Relaxed surfaces of YHfTaB6 (P6mm)

Miller indices refer to the conventional cell with roughly a = 3.1 Å, c = 10.7 Å. A slab's termination, or an adsorbate's site, needn't be the most stable one. Unless it was free, the lattice is the bulk crystal's, which may come from another functional.

A (0001) slab (12 B, 2 Hf, 2 Ta and 2 Y atoms), relaxed in r2SCAN with the first 8 atoms held:
18
Lattice="3.1475 0 0 0 5.4516 0 0 0 25.9981" pbc="T T F"
Hf 0 0 11.388
Hf 1.574 2.726 11.388
B 1.574 0.909 13.097
B 0 1.817 13.097
B 0 3.634 13.097
B 1.574 4.543 13.097
Ta 0 0 14.729
Ta 1.574 2.726 14.729
Y 0 0 7.808
B 1.574 0.94 9.647
B 1.574 4.512 9.647
B 0 1.83 9.664
B 0 3.622 9.664
B 1.574 0.892 16.374
B 0 1.777 16.419
B 0 3.674 16.419
B 1.574 4.56 16.374
Y 1.574 2.726 18.228

A (0001) slab (6 B, 1 Hf, 1 Ta and 1 Y atoms), relaxed in r2SCAN with the first 3 atoms held:
9
Lattice="3.1475 0 0 -1.5737 2.7258 0 0 0 24.0356" pbc="T T F"
Hf 0 0 11.388
B 1.574 0.909 13.097
B 0 1.817 13.097
Y 0 0 7.733
B 1.574 0.909 9.642
B 0 1.817 9.642
Ta 0 0 14.725
B 1.574 0.909 16.336
B 0 1.817 16.336

A (10-13) slab (30 B, 5 Hf, 5 Ta and 5 Y atoms), relaxed in r2SCAN with the first 12 atoms held:
45
Lattice="3.1475 0 0 1.5737 13.4655 0 0 0 24.9267" pbc="T T F"
B 1.574 13.381 10.706
B 3.147 8.989 10.78
B 1.574 3.08 11.981
B 1.574 12.277 12.15
B 3.147 7.885 12.224
Ta 1.574 0.66 12.419
Y 3.147 5.191 12.451
Hf 1.574 9.816 12.555
B 3.147 2.528 12.703
B 1.574 7.334 12.945
B 3.147 11.726 12.872
B 3.147 1.424 14.147
B 1.574 6.348 7.817
B 3.148 2.234 7.917
Y 3.148 8.567 7.929
B 3.148 11.332 8.031
Ta 1.574 3.97 8.25
Hf 1.574 13.152 8.235
B 1.574 1.599 8.338
B 3.148 5.822 8.277
B 1.574 10.71 8.583
B 3.148 4.742 9.857
B 1.574 0.476 9.98
B 1.574 9.53 10.019
Ta 3.147 2.303 10.299
Y 1.574 6.881 10.304
Hf 3.148 11.468 10.412
B 1.574 4.174 10.548
B 3.148 10.619 14.307
B 1.574 6.248 14.416
Y 1.574 3.52 14.611
Ta 1.574 12.467 14.554
Hf 3.148 8.169 14.687
B 1.574 0.865 14.908
B 1.574 10.058 15.001
B 3.148 5.711 15.131
B 3.147 13.179 16.391
B 3.147 4.543 16.645
Ta 3.147 10.806 16.609
B 1.574 8.977 16.661
Hf 1.574 6.51 16.863
B 1.574 12.541 16.896
Y 3.147 1.824 16.977
B 1.573 3.978 17.092
B 3.148 8.394 17.128

A (11-26) slab (54 B, 9 Hf, 9 Ta and 9 Y atoms), relaxed in r2SCAN with the first 27 atoms held:
81
Lattice="5.4516 0 0 0 14.2692 0 0 0 25.0033" pbc="T T F"
B 1.817 2.386 11.19
B 3.634 2.386 11.19
Ta 2.726 0.103 11.274
Y 2.726 4.898 11.309
Hf 2.726 9.783 11.422
B 1.817 12.107 11.373
B 3.634 12.107 11.373
B 1.817 7.441 11.454
B 3.634 7.441 11.454
B 0.909 1.344 12.37
B 4.543 1.344 12.37
Y 0 3.857 12.488
Ta 0 13.33 12.454
B 0.909 6.4 12.634
B 4.543 6.4 12.634
Hf 0 8.742 12.602
B 0.909 11.065 12.553
B 4.543 11.065 12.553
B 1.817 0.303 13.549
B 3.634 0.303 13.549
Ta 2.726 12.289 13.633
Y 2.726 2.816 13.668
B 1.817 10.024 13.733
B 3.634 10.024 13.733
B 1.817 5.358 13.814
B 3.634 5.358 13.814
Hf 2.726 7.701 13.782
Y 0 8.256 7.633
B 0.806 5.426 7.81
B 4.646 5.426 7.81
Hf 0 12.924 7.947
B 0.861 1.047 7.979
B 4.591 1.047 7.979
Ta 0 3.217 7.952
B 0.849 10.691 8.068
B 4.603 10.691 8.068
B 1.838 4.394 8.723
B 3.613 4.394 8.723
Y 2.726 7.011 8.857
B 1.819 14.187 8.91
B 3.632 14.187 8.91
Ta 2.726 2.166 8.965
B 1.804 9.563 9.044
B 3.647 9.563 9.044
Hf 2.726 11.872 9.029
B 0.899 3.423 10.059
B 4.553 3.423 10.059
Ta 0 1.136 10.181
Y 0 6.006 10.161
B 0.908 8.497 10.232
B 4.544 8.497 10.232
B 0.911 13.164 10.196
B 4.54 13.164 10.196
Hf 0 10.841 10.304
Ta 0 11.248 14.748
Y 0 1.73 14.825
B 0.911 13.517 14.769
B 4.541 13.517 14.769
Hf 0 6.653 14.878
B 0.904 8.966 14.869
B 4.548 8.966 14.869
B 0.897 4.324 14.988
B 4.554 4.324 14.988
Ta 2.726 10.216 15.953
B 1.803 12.462 15.987
B 3.648 12.462 15.987
Y 2.726 0.712 16.131
Hf 2.726 5.632 16.158
B 1.827 7.981 16.199
B 3.625 7.981 16.199
B 1.839 3.309 16.269
B 3.613 3.309 16.269
B 0.865 11.32 16.927
B 4.587 11.32 16.927
Ta 0 9.175 16.964
B 0.797 2.266 17.172
B 4.655 2.266 17.172
Hf 0 4.558 17.241
B 0.837 6.906 17.159
B 4.614 6.906 17.159
Y 0 13.778 17.348

A (10-12) slab (60 B, 10 Hf, 10 Ta and 10 Y atoms), relaxed in r2SCAN with the first 36 atoms held:
90
Lattice="3.1475 0 0 0 24.0142 0 0 0 27.4433" pbc="T T F"
B 0 6.96 11.538
B 0 18.967 11.538
Ta 1.574 5.072 11.596
Ta 1.574 17.079 11.596
B 0 3.205 11.664
B 0 15.212 11.664
Hf 0 0.857 12.507
B 1.574 2.793 12.474
B 1.574 10.906 12.529
Hf 0 12.864 12.507
B 1.574 14.8 12.474
B 1.574 22.913 12.529
B 0 6.135 13.157
Y 1.574 8.296 13.239
B 0 18.142 13.157
Y 1.574 20.304 13.239
B 0 10.493 13.339
B 0 22.5 13.339
Ta 0 3.835 14.025
B 1.574 5.723 13.967
Ta 0 15.842 14.025
B 1.574 17.73 13.967
B 1.574 1.968 14.093
B 1.574 13.975 14.093
B 0 1.555 14.903
Hf 1.574 11.627 14.936
B 0 13.562 14.903
Hf 1.574 23.634 14.936
B 0 9.668 14.958
B 0 21.675 14.958
B 1.574 4.898 15.586
B 1.574 16.905 15.586
Y 0 7.059 15.668
Y 0 19.066 15.668
B 1.574 9.256 15.767
B 1.574 21.263 15.767
Hf 0 3.289 7.704
B 1.574 1.544 7.781
B 1.574 13.161 7.932
Y 1.574 10.616 8.108
Y 1.574 22.819 8.173
B 0 1.034 8.436
B 0 12.962 8.354
B 0 8.535 8.459
B 0 20.627 8.452
B 1.574 8.102 9.028
B 1.574 20.175 8.991
B 1.574 4.48 9.23
Ta 0 6.344 9.291
B 1.574 16.576 9.295
Ta 0 18.353 9.309
B 0 16.062 9.89
B 0 0.118 10.033
B 0 4.036 10.019
B 0 12.099 10.026
Hf 1.574 2.112 10.104
Hf 1.574 14.173 10.052
B 1.574 7.357 10.77
Y 0 9.574 10.806
B 1.574 11.721 10.836
B 1.574 19.391 10.756
Y 0 21.583 10.818
B 1.574 23.729 10.853
Ta 1.574 2.635 16.391
B 0 4.524 16.424
Ta 1.574 14.6 16.425
B 0 16.498 16.434
B 0 0.734 16.523
B 0 12.745 16.508
B 1.574 0.317 17.325
Hf 0 10.399 17.32
B 1.574 12.323 17.292
B 1.574 8.444 17.412
B 1.574 20.369 17.449
Hf 0 22.333 17.41
B 0 19.921 18.026
B 0 3.684 18.064
B 0 15.641 18.092
B 0 8.079 18.204
Y 1.574 5.801 18.267
Y 1.574 17.816 18.308
Ta 0 1.462 18.727
B 1.574 3.176 18.68
Ta 0 13.357 18.731
B 1.574 15.111 18.708
B 1.574 11.577 19.097
B 1.574 23.603 19.071
B 0 23.397 19.534
Hf 1.574 9.264 19.702
B 0 11.102 19.678
